Relaxed structures from a DFT study of W at the Σ3 (112)[1-10] symmetric tilt grain boundary in fcc Ir

They can include metastable forms and reference structures, such as a clean host or a free molecule. Learned potentials proposed many of the starting structures, and made any amorphous part.

A slab (Ir127W), relaxed in r2SCAN with the first 16 atoms held:
128
Lattice="5.4376 6.6597 0 -5.4376 6.6597 0 0 0 37.24" pbc="T T F"
Ir -2.042 2.775 17.245
Ir 0.677 2.776 17.245
Ir -2.042 9.435 17.245
Ir 0.677 9.435 17.245
Ir -3.402 4.942 18.081
Ir -0.683 4.942 18.081
Ir 2.036 4.942 18.081
Ir -0.683 11.602 18.081
Ir -0.683 1.612 19.157
Ir -3.402 8.273 19.157
Ir -0.683 8.272 19.157
Ir 2.036 8.272 19.157
Ir -4.761 6.105 19.993
Ir -2.042 6.105 19.993
Ir 0.677 6.106 19.993
Ir 3.396 6.105 19.993
Ir -2.045 5.097 6.495
Ir 0.674 5.098 6.495
Ir 3.393 5.098 6.494
Ir 0.674 11.757 6.494
Ir -3.404 7.228 7.211
Ir -0.685 7.228 7.211
Ir 2.034 7.228 7.211
Ir 4.752 7.228 7.211
Ir -2.045 2.767 7.835
Ir 0.674 2.767 7.835
Ir -2.045 9.427 7.836
Ir 0.674 9.427 7.835
Ir -3.405 4.984 8.716
Ir -0.686 4.984 8.716
Ir 2.033 4.984 8.715
Ir -0.686 11.643 8.716
Ir -4.764 7.241 9.528
Ir -2.045 7.241 9.528
Ir 0.674 7.241 9.528
Ir 3.392 7.241 9.528
Ir -0.685 2.786 10.232
Ir 2.034 2.786 10.232
Ir -0.685 9.446 10.232
Ir 2.034 9.446 10.232
Ir -2.044 4.991 11.042
Ir 0.675 4.991 11.041
Ir 3.394 4.991 11.042
Ir 0.675 11.651 11.042
Ir -3.403 7.21 11.853
Ir -0.684 7.21 11.853
Ir 2.035 7.21 11.853
Ir 4.753 7.21 11.854
Ir -2.043 2.787 12.585
Ir 0.676 2.787 12.585
Ir -2.043 9.447 12.585
Ir 0.676 9.447 12.585
Ir -3.404 5.006 13.409
Ir -0.685 5.006 13.409
Ir 2.034 5.006 13.409
Ir -0.685 11.665 13.409
Ir -4.761 7.215 14.216
Ir -2.043 7.215 14.216
Ir 0.677 7.215 14.216
Ir 3.395 7.215 14.216
Ir -0.683 2.771 14.917
Ir 2.035 2.771 14.917
Ir -0.683 9.43 14.917
Ir 2.035 9.431 14.917
Ir -2.041 5.003 15.781
Ir 0.677 5.003 15.781
Ir 3.396 5.003 15.781
Ir 0.677 11.662 15.781
Ir -3.402 7.196 16.608
Ir -0.683 7.197 16.608
Ir 2.036 7.196 16.608
Ir 4.755 7.196 16.609
Ir -0.683 3.866 20.644
Ir 2.037 3.865 20.63
Ir -0.683 10.525 20.625
Ir 2.035 10.525 20.629
Ir 0.678 1.67 21.458
Ir -2.041 8.332 21.458
Ir 0.677 8.332 21.458
Ir 3.395 8.329 21.458
Ir -3.405 6.1 22.318
Ir -0.683 6.104 22.319
Ir 2.037 6.1 22.318
Ir 4.754 6.099 22.317
Ir -2.041 3.885 23.019
Ir 0.675 3.884 23.019
Ir -2.04 10.544 23.023
Ir 0.674 10.544 23.023
Ir -0.685 1.674 23.835
Ir -3.401 8.333 23.832
Ir -0.685 8.338 23.836
Ir 2.031 8.333 23.832
Ir -2.045 6.121 24.649
Ir 0.677 6.121 24.65
Ir -4.763 6.114 24.657
Ir 3.395 6.113 24.657
Ir -0.684 3.882 25.381
Ir 2.022 3.882 25.357
Ir -0.684 10.544 25.395
Ir 2.047 10.541 25.356
Ir 0.68 1.664 26.202
Ir -2.042 8.326 26.201
Ir 0.672 8.327 26.201
Ir 3.389 8.324 26.202
Ir -3.403 6.117 27.005
Ir -0.685 6.091 26.986
Ir 2.033 6.117 27.004
Ir 4.752 6.117 27.008
Ir -2.055 3.909 27.7
Ir 0.682 3.909 27.701
Ir -2.031 10.572 27.762
Ir 0.659 10.572 27.761
Ir -0.687 1.655 28.532
Ir -3.395 8.326 28.533
Ir -0.685 8.322 28.535
Ir 2.024 8.326 28.532
Ir -4.774 6.107 29.407
Ir -2.039 6.089 29.374
Ir 0.669 6.089 29.374
Ir 3.403 6.107 29.406
Ir -0.685 3.901 30.031
Ir 2.022 3.893 30.046
W -0.685 10.517 30.009
Ir 2.045 10.553 30.045
Ir 0.663 1.775 30.762
Ir -2.048 8.445 30.77
Ir 0.678 8.444 30.77
Ir 3.404 8.436 30.762
